Relaxed structures from a DFT study of a C vacancy near the interface of SiO2 on the polar faces of 4H-SiC

They can include metastable forms and reference structures, such as a clean host or a free molecule. Learned potentials proposed many of the starting structures, and made any amorphous part.

A periodic cell (C181H16O126Si240, charge +1, net moment 1 μB), relaxed in HSE06:
563
Lattice="10.6704 11.089 0 -11.524 11.089 0 -0.8096 0.6209 25.9901" pbc="T T T"
C 4.081 4.609 0.419
C 3.631 15.722 0.513
C 0.954 5.284 0.621
C -7.929 7.627 0.634
C 3.169 7.632 0.581
C -6.591 12.732 0.648
C -4.94 6.864 0.714
C 6.147 6.861 0.692
C -2.822 9.029 0.711
C 8.27 9.032 0.708
C -3.563 12.139 0.741
C 7.532 12.132 0.748
C 4.508 12.719 0.66
C 0.541 16.389 0.731
C 1.888 2.381 0.762
C -1.085 3.053 0.796
C -1.906 6.067 0.812
C 0.186 8.289 0.807
C -5.792 9.822 0.788
C 5.3 9.808 0.796
C 2.32 10.549 0.765
C -8.78 10.565 0.766
C -0.674 11.2 0.778
C 10.423 11.207 0.775
C 1.458 13.466 0.773
C -1.515 14.142 0.801
C -4.5 14.985 0.794
C 6.604 14.979 0.79
C -2.343 17.158 0.811
C -0.245 19.38 0.812
Si 2.74 5.826 0.924
Si -7.899 13.998 1.21
Si 3.199 13.986 1.242
Si 2.323 16.942 1.177
Si -6.221 8.089 1.337
Si 4.864 8.072 1.32
Si 1.899 8.803 1.334
Si -4.063 10.328 1.275
Si 7.03 10.323 1.28
Si -5.809 16.223 1.276
Si 5.306 16.22 1.301
Si -3.676 18.411 1.345
Si 1.468 19.91 1.348
Si 0.614 3.588 1.362
Si -2.36 4.321 1.395
Si -0.202 6.575 1.409
Si -3.24 7.32 1.354
Si -1.115 9.498 1.382
Si -7.064 11.05 1.362
Si 4.033 11.041 1.369
Si 1.033 11.744 1.387
Si -10.066 11.752 1.385
Si -4.93 13.268 1.358
Si 6.167 13.265 1.363
Si 0.177 14.667 1.394
Si -2.791 15.411 1.397
Si -0.655 17.675 1.442
Si -1.544 20.591 1.38
Si -1.893 12.455 1.506
Si 9.205 12.456 1.503
C 2.322 16.934 3.128
C -3.203 7.315 3.237
C -6.216 8.079 3.22
C 4.839 8.05 3.216
C 1.93 8.765 3.232
C -4.061 10.315 3.194
C 7.026 10.309 3.198
C 4.034 11.034 3.249
C -7.065 11.056 3.242
C -4.936 13.247 3.243
C 6.167 13.243 3.246
C -7.908 14.04 3.154
C 3.191 13.987 3.169
C -5.859 16.21 3.191
C 5.301 16.204 3.201
C -3.661 18.408 3.232
C 1.478 19.9 3.235
C 0.641 3.648 3.253
C -2.356 4.361 3.268
C -0.16 6.547 3.277
C -1.089 9.514 3.263
C 1.047 11.742 3.266
C -10.055 11.767 3.264
C -1.923 12.475 3.339
C 9.18 12.487 3.338
C 0.187 14.695 3.27
C -2.807 15.45 3.269
C -0.653 17.662 3.294
C -1.527 20.613 3.262
Si -4.499 8.573 3.837
Si 6.586 8.566 3.841
Si 4.88 14.48 3.849
Si 1.911 15.217 3.825
Si 4.019 17.435 3.826
Si 0.217 1.902 3.925
Si 2.335 4.108 3.892
Si -0.653 4.846 3.899
Si -3.66 5.596 3.858
Si 4.448 6.357 3.914
Si 1.509 7.078 3.941
Si -1.495 7.8 3.889
Si -7.491 9.315 3.867
Si 3.608 9.314 3.878
Si 0.62 10.014 3.888
Si -2.37 10.749 3.904
Si 8.726 10.752 3.904
Si -5.352 11.521 3.866
Si 5.742 11.521 3.869
Si -8.347 12.279 3.862
Si 2.759 12.269 3.863
Si -0.216 12.979 3.926
Si -3.228 13.722 3.895
Si 7.87 13.727 3.896
Si -6.215 14.479 3.853
Si -1.086 15.935 3.896
Si -4.104 16.693 3.858
Si 1.068 18.164 3.853
Si -1.947 18.894 3.89
Si 0.19 21.117 3.883
C -3.656 5.597 5.746
C -4.505 8.567 5.734
C 6.584 8.567 5.736
C -6.212 14.473 5.749
C 4.884 14.473 5.746
C 1.915 15.217 5.734
C -4.09 16.686 5.746
C 4.025 17.436 5.727
C 1.065 18.166 5.746
C 0.202 1.906 5.794
C 2.344 4.128 5.764
C -0.654 4.852 5.774
C 4.456 6.348 5.775
C 1.491 7.079 5.796
C -1.506 7.803 5.768
C -7.49 9.309 5.758
C 3.607 9.306 5.768
C 0.626 10.026 5.777
C -2.371 10.752 5.78
C 8.722 10.758 5.78
C -5.353 11.507 5.754
C 5.741 11.508 5.757
C -8.34 12.27 5.759
C 2.757 12.264 5.762
C -0.226 12.985 5.796
C -3.228 13.721 5.772
C 7.869 13.724 5.773
C -1.085 15.94 5.771
C -1.945 18.898 5.769
C 0.193 21.124 5.774
Si 0.627 3.63 6.399
Si -2.375 4.362 6.378
Si 2.763 5.848 6.427
Si -0.227 6.575 6.394
Si -3.233 7.328 6.362
Si -6.213 8.069 6.37
Si 4.887 8.084 6.396
Si 1.912 8.813 6.415
Si -1.085 9.53 6.403
Si -4.081 10.277 6.398
Si 7.014 10.282 6.399
Si -7.058 11.027 6.392
Si 4.037 11.034 6.398
Si -10.043 11.76 6.407
Si 1.056 11.76 6.407
Si -1.944 12.483 6.388
Si 9.149 12.487 6.388
Si -4.935 13.224 6.383
Si 6.156 13.23 6.381
Si -7.901 13.976 6.406
Si 3.185 13.986 6.39
Si 0.213 14.719 6.381
Si -2.797 15.45 6.374
Si -5.787 16.193 6.384
Si 5.3 16.203 6.362
Si 2.334 16.936 6.383
Si -0.644 17.669 6.371
Si -3.662 18.419 6.366
Si 1.48 19.889 6.39
Si -1.515 20.622 6.4
C -3.234 7.335 8.234
C -2.794 15.449 8.248
C 5.299 16.204 8.241
C -0.639 17.674 8.243
C -3.664 18.424 8.237
C 0.644 3.631 8.266
C -2.366 4.36 8.25
C 2.76 5.843 8.302
C -0.213 6.582 8.258
C -6.211 8.067 8.261
C 4.887 8.07 8.278
C -9.19 8.8 8.276
C 1.909 8.802 8.293
C -1.084 9.536 8.282
C -4.082 10.282 8.285
C 7.014 10.282 8.287
C -7.062 11.025 8.285
C 4.035 11.025 8.29
C -10.044 11.763 8.291
C 1.053 11.761 8.293
C -1.947 12.481 8.256
C 9.151 12.483 8.256
C -4.943 13.217 8.261
C 6.154 13.218 8.259
C -7.909 13.977 8.294
C 3.186 13.977 8.284
C 0.218 14.719 8.256
C -5.797 16.201 8.255
C 2.332 16.934 8.277
C -1.513 20.627 8.28
Si -1.939 6.117 8.832
Si -1.482 14.196 8.849
Si -4.529 14.945 8.843
Si 6.563 14.949 8.837
Si -2.36 17.206 8.825
Si -1.06 3.106 8.855
Si 1.05 5.347 8.928
Si -4.934 6.834 8.888
Si -7.908 7.568 8.915
Si 3.191 7.572 8.934
Si 0.197 8.304 8.911
Si -2.801 9.048 8.905
Si -5.788 9.785 8.922
Si 5.31 9.791 8.931
Si -8.765 10.524 8.916
Si 2.334 10.53 8.925
Si -11.761 11.268 8.909
Si -0.663 11.268 8.91
Si -3.648 12.008 8.918
Si 7.448 12.01 8.918
Si -6.638 12.74 8.947
Si 4.456 12.746 8.944
Si -9.614 13.49 8.932
Si 1.483 13.494 8.926
Si -7.487 15.696 8.934
Si 3.606 15.701 8.918
Si 0.626 16.438 8.91
Si -5.357 17.923 8.898
Si -0.228 19.392 8.901
Si -3.227 20.138 8.905
C -1.044 3.094 10.71
C -1.936 6.122 10.674
C -1.471 14.183 10.706
C -4.54 14.937 10.687
C 6.556 14.938 10.683
C -2.361 17.211 10.669
C 1.051 5.343 10.827
C -4.931 6.832 10.78
C -7.904 7.569 10.817
C 3.194 7.57 10.829
C 0.194 8.296 10.794
C -2.801 9.046 10.795
C -5.788 9.785 10.822
C 5.31 9.787 10.829
C -8.769 10.526 10.8
C 2.329 10.527 10.807
C -11.765 11.276 10.796
C -0.668 11.275 10.797
C -3.645 12.013 10.824
C 7.452 12.013 10.824
C -9.615 13.5 10.831
C 1.481 13.501 10.827
C -7.484 15.698 10.831
C 3.611 15.7 10.82
C 0.625 16.433 10.815
C -5.358 17.921 10.788
C -0.233 19.385 10.787
C -3.228 20.135 10.795
C -6.643 12.74 10.869
C 4.453 12.741 10.867
Si -2.366 4.355 11.094
Si -2.79 15.444 11.092
Si -5.326 5.095 11.387
Si -0.26 6.562 11.402
Si -3.217 7.3 11.388
Si -9.2 8.8 11.416
Si 1.896 8.802 11.425
Si -1.085 9.545 11.397
Si -4.078 10.281 11.439
Si 7.021 10.282 11.442
Si -10.052 11.765 11.408
Si 1.045 11.768 11.409
Si -5.75 16.182 11.394
Si -0.684 17.651 11.395
Si -3.64 18.389 11.389
Si -1.51 20.632 11.394
Si -1.51 1.426 11.456
Si 0.602 3.621 11.462
Si 2.765 5.845 11.462
Si -6.196 8.061 11.462
Si 4.903 8.063 11.471
Si -7.075 10.998 11.481
Si 4.022 11.001 11.485
Si -1.937 12.516 11.455
Si -4.917 13.254 11.454
Si 6.179 13.255 11.452
Si -7.922 13.99 11.506
Si 3.174 13.993 11.501
Si 0.177 14.712 11.456
Si 2.338 16.934 11.452
C -2.358 4.337 12.814
C -2.784 15.427 12.814
C -5.28 5.082 13.263
C -0.286 6.531 13.298
C -3.197 7.268 13.279
C -9.22 8.796 13.287
C 1.877 8.797 13.294
C -1.082 9.558 13.262
C -4.078 10.28 13.324
C 7.02 10.281 13.327
C -10.048 11.766 13.262
C 1.048 11.768 13.263
C -5.705 16.17 13.269
C -0.712 17.62 13.292
C -3.622 18.358 13.28
C -1.508 20.647 13.26
C -1.515 1.452 13.428
C 0.562 3.625 13.408
C 2.784 5.859 13.36
C -6.178 8.055 13.4
C 4.92 8.056 13.407
C -7.078 10.979 13.4
C 4.019 10.981 13.403
C -1.942 12.542 13.427
C -4.903 13.267 13.381
C 6.194 13.267 13.38
C 0.136 14.716 13.405
C 2.357 16.948 13.353
C -7.942 14.01 13.461
C 3.155 14.012 13.458
Si -0.905 4.792 13.845
Si -3.46 5.436 13.789
Si -1.503 7.814 13.844
Si -1.33 15.882 13.842
Si -3.884 16.525 13.791
Si -1.927 18.903 13.843
Si -2.743 2.881 13.873
Si -6.543 6.298 13.917
Si 4.556 6.298 13.923
Si 1.42 7.072 13.896
Si -10.48 10.045 13.88
Si 0.616 10.048 13.883
Si -2.369 10.775 13.927
Si 8.73 10.774 13.928
Si -3.168 13.971 13.873
Si 0.994 18.161 13.89
Si 0.224 1.872 13.992
Si 2.245 4.196 14.04
Si -4.434 8.526 13.957
Si 6.665 8.527 13.96
Si -7.543 9.214 14.03
Si 3.554 9.216 14.036
Si -5.356 11.518 13.964
Si 5.742 11.519 13.966
Si -8.364 12.235 13.961
Si 2.733 12.238 13.96
Si -0.203 12.963 13.991
Si -6.176 14.504 13.961
Si 4.921 14.505 13.957
Si 1.818 15.287 14.039
C -2.379 4.406 15.13
C -2.803 15.496 15.13
H 1.258 7.143 15.343
H 0.833 18.232 15.337
O -6.304 6.161 15.544
O 4.793 6.161 15.55
O -1.559 7.944 15.472
O -10.429 10.212 15.522
O 0.667 10.217 15.525
O -1.983 19.032 15.471
O 0.426 1.654 15.65
O -4.106 8.561 15.585
O 6.995 8.56 15.587
O -7.776 8.936 15.644
O -2.364 10.512 15.556
O 8.737 10.51 15.556
O -5.465 11.533 15.579
O 5.632 11.532 15.58
O -8.575 12.114 15.589
O 2.523 12.119 15.588
O -0.001 12.748 15.649
O -6.015 14.718 15.59
O 5.085 14.719 15.585
O 1.986 4.486 15.651
O 3.323 8.937 15.65
O 1.559 15.574 15.652
Si -2.611 9.002 16.122
Si -3.034 20.09 16.124
H -2.397 4.447 16.215
Si -9.998 11.629 16.216
Si 1.1 11.635 16.216
H -2.82 15.536 16.215
Si -6.345 16.001 16.519
Si 4.754 16.003 16.514
H -0.706 1.762 17.087
Si 2.391 5.135 17.087
O 2.434 6.749 17.085
Si -8.027 8.243 17.105
Si 3.069 8.244 17.111
Si -5.306 11.834 17.143
Si 5.785 11.836 17.145
H -1.128 12.856 17.089
Si 1.967 16.223 17.089
O 2.01 17.837 17.08
O -4.077 12.861 17.32
O 7.016 12.861 17.322
O -7.655 15.659 17.399
O 3.446 15.658 17.395
O -4.834 5.276 17.649
O -2.348 8.942 17.688
O -6.639 12.542 17.746
O 4.453 12.549 17.743
O -5.263 16.361 17.655
O -2.774 20.03 17.69
O -6.569 8.185 17.785
O 4.524 8.186 17.796
O -9.879 11.487 17.815
O 1.221 11.494 17.815
O -1.088 1.543 17.945
O -5.029 10.401 17.854
O 6.057 10.404 17.86
O -1.511 12.634 17.946
O -9.023 9.092 18.056
O 2.072 9.096 18.058
O 1.491 4.58 18.309
O 1.076 15.678 18.324
Si -2.921 13.244 18.381
Si 8.173 13.243 18.381
O -2.391 3.776 18.504
O -2.816 14.865 18.506
Si -5.525 9.065 18.629
Si 5.569 9.068 18.638
O -2.153 6.476 18.707
O -2.587 17.563 18.705
Si -2.714 7.982 18.93
Si -9.626 10.313 18.931
Si 1.473 10.32 18.931
Si -3.141 19.071 18.932
O -4.324 8.067 19.035
O -4.751 19.161 19.04
Si -6.981 13.3 19.139
Si 4.118 13.306 19.14
Si -5.229 5.036 19.244
Si -5.658 16.122 19.249
O -8.544 13.686 19.259
O 2.557 13.694 19.273
O -6.058 14.57 19.415
O 5.046 14.573 19.411
Si -2.411 5.069 19.48
Si -2.839 16.158 19.482
Si 1.873 3.7 19.628
O 0.063 10.021 19.649
Si 1.453 14.799 19.646
H -6.277 5.935 19.716
H -6.705 17.022 19.722
O -0.364 21.103 19.651
O -3.354 12.548 19.777
O 7.74 12.547 19.777
O -6.239 9.555 19.976
O 4.858 9.556 19.989
O -3.885 5.226 20.127
O -4.314 16.31 20.131
O 0.521 2.997 20.172
O -8.593 10.649 20.155
O 2.505 10.656 20.155
O 0.098 14.097 20.185
O -2.055 8.592 20.258
O -6.581 12.251 20.291
O 4.525 12.253 20.285
O -2.479 19.672 20.261
O -1.321 4.841 20.643
O -1.748 15.937 20.645
Si -7.045 10.758 20.662
Si 4.053 10.765 20.665
O 2.425 4.653 20.846
Si -1.011 9.689 20.805
Si -1.437 20.771 20.81
O 2.005 15.743 20.874
Si -0.518 3.585 21.277
O -1.853 10.974 21.309
O 9.238 10.966 21.306
Si 8.243 12.245 21.274
Si -2.852 12.25 21.275
Si -0.946 14.685 21.287
O -1.554 2.447 21.733
O -1.984 13.545 21.735
O 1.038 6.683 21.755
O 0.632 17.784 21.766
Si 1.65 5.233 22.148
O -0.24 9.012 22.061
O -0.667 20.101 22.07
O -6.575 10.661 22.211
O 4.515 10.679 22.218
O -4.174 12.017 22.203
O 6.921 12.021 22.206
Si 1.226 16.329 22.173
O 0.414 4.204 22.473
O -0.018 15.305 22.485
Si 0.176 7.625 22.745
Si -0.228 18.724 22.761
Si -5.468 11.504 23.054
Si 5.62 11.527 23.059
O -1.163 6.799 23.19
O -1.547 17.881 23.224
O 2.56 5.479 23.467
O 2.104 16.575 23.513
O 4.792 12.655 23.839
O -6.301 12.611 23.855
O 1.138 7.905 24.032
O 0.723 19.012 24.048
O -2.35 4.461 24.111
O -2.696 15.554 24.128
O -7.347 14.767 24.176
O -1.349 2.048 24.339
O -6.028 5.999 24.327
O -7.159 8.198 24.289
O -4.415 8.236 24.305
O 3.935 8.184 24.251
O -8.721 10.125 24.348
O 2.371 10.13 24.304
O -4.92 10.636 24.29
O 6.158 10.657 24.3
O -11.1 11.269 24.348
O -1.777 13.12 24.34
O 3.705 14.792 24.25
O -6.418 17.091 24.278
O -4.842 19.346 24.295
Si -1.564 5.869 24.44
O -2.377 10.368 24.362
O -0.003 11.258 24.351
O -8.899 12.686 24.384
O 2.198 12.682 24.392
O -2.816 21.481 24.357
Si -7.797 16.239 24.537
Si -1.931 16.967 24.488
Si 3.25 16.263 24.615
Si 2.438 8.577 24.721
Si -7.433 13.287 24.746
Si -5.782 7.518 24.835
Si 5.321 7.521 24.806
Si -8.658 8.57 24.773
Si -3.775 9.664 24.845
Si 7.313 9.686 24.842
Si 3.657 13.294 24.762
Si -9.6 11.333 24.913
Si 1.499 11.328 24.908
Si -1.468 11.63 24.904
Si 9.629 11.644 24.901
Si -2.324 3.127 25.061
Si -2.733 14.215 25.066
O -0.16 5.58 25.23
O -0.527 16.752 25.312
O -2.533 6.781 25.371
O -4.088 13.243 25.358
O 7.01 13.228 25.363
O -2.968 17.855 25.372
H 0.993 3.003 25.658
H -0.643 8.875 25.702
H 4.463 10.44 25.693
H -6.63 10.454 25.685
H 0.567 14.096 25.669
H -5.279 15.594 25.69
H 5.822 15.587 25.686
H -1.074 19.955 25.707
